Relaxed crystal structures

Sr4Rh3C5 (C2/m), relaxed in r2SCAN:
{"group": "C2/m", "cell": {"a": 11.674, "b": 3.996, "c": 10.523, "beta": 111.54}, "sites": [["Sr", "4i", 0.0975, 0, 0.3968], ["Sr", "4i", 0.2537, 0, 0.8391], ["Rh", "2a", 0, 0, 0], ["Rh", "4i", 0.4586, 0, 0.1652], ["C", "2b", 0, 0.5, 0], ["C", "4i", 0.3307, 0, 0.3929], ["C", "4i", 0.3946, 0, 0.3162]]}

Ca4Rh3C5 (C2/m), relaxed in r2SCAN:
{"group": "C2/m", "cell": {"a": 11.426, "b": 3.873, "c": 10.083, "beta": 114.61}, "sites": [["Ca", "4i", 0.1011, 0, 0.3998], ["Ca", "4i", 0.2552, 0, 0.8357], ["Rh", "2a", 0, 0, 0], ["Rh", "4i", 0.4536, 0, 0.1688], ["C", "2b", 0, 0.5, 0], ["C", "4i", 0.321, 0, 0.3957], ["C", "4i", 0.3886, 0, 0.321]]}

Sr4Ir3C5 (C2/m), relaxed in r2SCAN:
{"group": "C2/m", "cell": {"a": 11.724, "b": 4.01, "c": 10.482, "beta": 111.55}, "sites": [["Sr", "4i", 0.0996, 0, 0.399], ["Sr", "4i", 0.2538, 0, 0.8377], ["Ir", "2a", 0, 0, 0], ["Ir", "4i", 0.4573, 0, 0.1659], ["C", "2b", 0, 0.5, 0], ["C", "4i", 0.3301, 0, 0.3919], ["C", "4i", 0.3937, 0, 0.3141]]}

Ba4Rh3C5 (C2/m), relaxed in r2SCAN:
{"group": "C2/m", "cell": {"a": 11.978, "b": 4.138, "c": 10.927, "beta": 108.99}, "sites": [["Ba", "4i", 0.095, 0, 0.3921], ["Ba", "4i", 0.2506, 0, 0.8446], ["Rh", "2a", 0, 0, 0], ["Rh", "4i", 0.4615, 0, 0.1609], ["C", "2b", 0, 0.5, 0], ["C", "4i", 0.3396, 0, 0.3892], ["C", "4i", 0.3989, 0, 0.3102]]}

Ba4Ir3C5 (C2/m), relaxed in r2SCAN:
{"group": "C2/m", "cell": {"a": 12.03, "b": 4.129, "c": 10.909, "beta": 108.81}, "sites": [["Ba", "4i", 0.0968, 0, 0.3946], ["Ba", "4i", 0.2506, 0, 0.8428], ["Ir", "2a", 0, 0, 0], ["Ir", "4i", 0.4607, 0, 0.162], ["C", "2b", 0, 0.5, 0], ["C", "4i", 0.3397, 0, 0.3879], ["C", "4i", 0.3991, 0, 0.3083]]}

Sr4Rh3C5 (C2/m), relaxed in PBEsol:
{"group": "C2/m", "cell": {"a": 11.611, "b": 3.957, "c": 10.428, "beta": 111.9}, "sites": [["Sr", "4i", 0.0987, 0, 0.398], ["Sr", "4i", 0.2537, 0, 0.8387], ["Rh", "2a", 0, 0, 0], ["Rh", "4i", 0.4586, 0, 0.1657], ["C", "2b", 0, 0.5, 0], ["C", "4i", 0.3302, 0, 0.394], ["C", "4i", 0.3951, 0, 0.3168]]}
